Relaxed surfaces of Bi3SbS6 (P21/m)

Miller indices refer to the conventional cell with roughly a = 11.8 Å, b = 3.9 Å, c = 11.2 Å, beta = 90.3°. A slab's termination, or an adsorbate's site, needn't be the most stable one. Unless it was free, the lattice is the bulk crystal's, which may come from another functional.

A (100) slab (6 Bi, 12 S and 2 Sb atoms), relaxed in r2SCAN with the first 6 atoms held:
20
Lattice="3.9741 0 0 0 11.2065 0 0 0 25.0951" pbc="T T F"
S 2.981 0.764 10.953
Sb 2.981 5.213 11.302
S 0.994 3.568 11.923
S 2.981 9.226 12.935
Bi 0.994 11.002 13.606
S 0.994 6.361 13.948
S 2.981 7.772 7.165
Sb 0.994 6.212 7.855
S 0.994 10.684 8.06
S 2.981 4.247 9.027
Bi 2.981 9.498 9.312
Bi 0.994 2.053 9.729
S 0.994 7.055 10.127
S 2.981 1.637 14.806
Bi 2.981 7.692 15.109
Bi 0.994 4.013 15.822
S 0.994 9.904 15.956
S 2.981 5.262 17.001
Bi 2.981 0.639 17.139
S 0.994 2.283 17.934

A (10-1) slab (12 Bi, 24 S and 4 Sb atoms), relaxed in r2SCAN:
40
Lattice="3.9741 0 0 0 16.2742 0 0 0 31.4442" pbc="T T F"
S 2.981 12.391 8.377
S 0.994 8.375 8.61
S 0.994 4.639 8.948
Bi 2.981 3.002 9.315
Bi 0.994 11.135 9.566
Sb 2.981 7.531 10.074
S 0.994 0.6 10.273
Bi 2.981 14.788 10.675
S 2.981 9.623 11.393
S 0.994 13.124 11.599
S 2.981 3.291 11.889
S 0.994 6.801 12.422
Bi 0.994 1.525 12.714
S 2.981 15.695 13.131
Sb 0.994 9.041 13.396
S 2.981 11.83 14.293
Bi 0.994 13.595 14.33
Bi 2.981 5.72 14.467
S 2.981 8.356 15.047
S 2.981 2.787 15.162
S 0.994 5.661 16.282
S 0.994 0.092 16.397
Bi 0.994 2.728 16.977
Bi 2.981 11.127 17.114
S 0.994 12.893 17.151
Sb 2.981 15.681 18.048
S 0.994 9.028 18.313
Bi 2.981 6.923 18.73
S 2.981 1.647 19.022
S 0.994 5.157 19.555
S 2.981 11.598 19.845
S 0.994 15.099 20.052
Bi 0.994 9.935 20.769
S 2.981 7.848 21.172
Sb 0.994 0.917 21.37
Bi 2.981 13.587 21.878
Bi 0.994 5.446 22.13
S 2.981 3.809 22.496
S 2.981 0.073 22.834
S 0.994 12.331 23.067

A (20-1) slab (12 Bi, 24 S and 4 Sb atoms), relaxed in r2SCAN:
40
Lattice="3.9741 0 0 0 25.4002 0 0 0 24.4581" pbc="T T F"
S 0.994 15.747 7.473
Bi 2.981 3.498 8.081
S 0.994 5.176 8.183
S 0.994 0.99 8.346
Bi 2.981 24.215 8.264
S 0.994 22.358 8.42
S 2.981 11.457 8.695
Sb 0.994 17.602 8.936
S 0.994 8.478 9.133
Bi 2.981 14.253 9.107
Sb 2.981 7.328 10.447
Bi 0.994 10.831 10.38
S 2.981 16.813 10.395
S 2.981 3.135 10.644
S 2.981 20.268 10.649
S 2.981 24.446 10.797
Bi 0.994 1.226 10.924
S 0.994 13.871 10.871
Bi 0.994 21.945 11.074
S 2.981 9.195 12.056
S 0.994 6.246 12.402
Bi 2.981 18.897 13.384
Bi 2.981 14.216 13.534
S 2.981 1.571 13.587
S 0.994 16.395 13.661
S 0.994 12.307 13.814
S 0.994 20.574 13.81
Sb 0.994 8.114 14.011
Bi 2.981 4.611 14.078
S 0.994 24.029 14.063
S 2.981 6.963 15.325
Bi 0.994 1.188 15.352
Sb 2.981 23.239 15.522
S 0.994 3.984 15.763
S 2.981 18.483 16.039
S 2.981 14.451 16.112
Bi 0.994 16.626 16.195
S 2.981 10.266 16.275
Bi 0.994 11.944 16.377
S 2.981 25.094 16.985

A (301) slab (18 Bi, 36 S and 6 Sb atoms), relaxed in r2SCAN with the first 28 atoms held:
60
Lattice="3.9741 0 0 0 35.4299 0 0 0 27.8912" pbc="T T F"
Bi 0.994 10.319 11.737
Sb 2.981 23.608 11.736
S 0.994 21.851 11.782
Bi 2.981 6.658 12.075
Bi 0.994 17.734 12.132
S 2.981 2.541 12.425
Sb 0.994 0.784 12.471
Bi 2.981 14.073 12.47
Bi 0.994 31.703 12.849
S 2.981 34.074 12.96
S 0.994 8.115 13.293
S 2.981 11.153 13.278
S 2.981 30.105 13.628
S 2.981 19.032 13.889
S 0.994 15.943 14.002
S 0.994 4.87 14.263
S 0.994 23.823 14.613
S 2.981 26.861 14.599
S 0.994 0.901 14.931
Bi 2.981 3.273 15.043
Bi 0.994 20.903 15.422
Sb 2.981 34.191 15.42
S 0.994 32.434 15.466
Bi 2.981 17.241 15.759
Bi 0.994 28.318 15.816
S 2.981 13.125 16.109
Sb 0.994 11.367 16.155
Bi 2.981 24.656 16.154
S 2.981 5.357 7.311
S 0.994 1.955 7.956
Bi 0.994 6.82 8.506
S 2.981 27.406 8.715
Sb 0.994 25.669 8.846
Bi 2.981 3.27 8.967
Bi 0.994 21.091 9.285
S 2.981 23.533 9.286
S 2.981 19.456 9.685
S 2.981 8.351 10.123
S 0.994 5.246 10.48
S 0.994 29.855 10.552
S 0.994 13.175 10.947
S 2.981 16.261 10.957
S 0.994 25.756 11.277
Bi 2.981 28.246 11.278
Bi 0.994 6.729 16.613
S 2.981 9.219 16.614
S 0.994 18.714 16.935
S 2.981 21.801 16.944
S 2.981 5.12 17.34
S 2.981 29.729 17.411
S 0.994 26.624 17.769
S 0.994 15.519 18.206
S 0.994 11.443 18.605
Bi 2.981 13.885 18.607
Bi 0.994 31.706 18.924
Sb 2.981 9.307 19.045
S 0.994 7.57 19.176
Bi 2.981 28.155 19.385
S 2.981 33.02 19.935
S 0.994 29.618 20.58
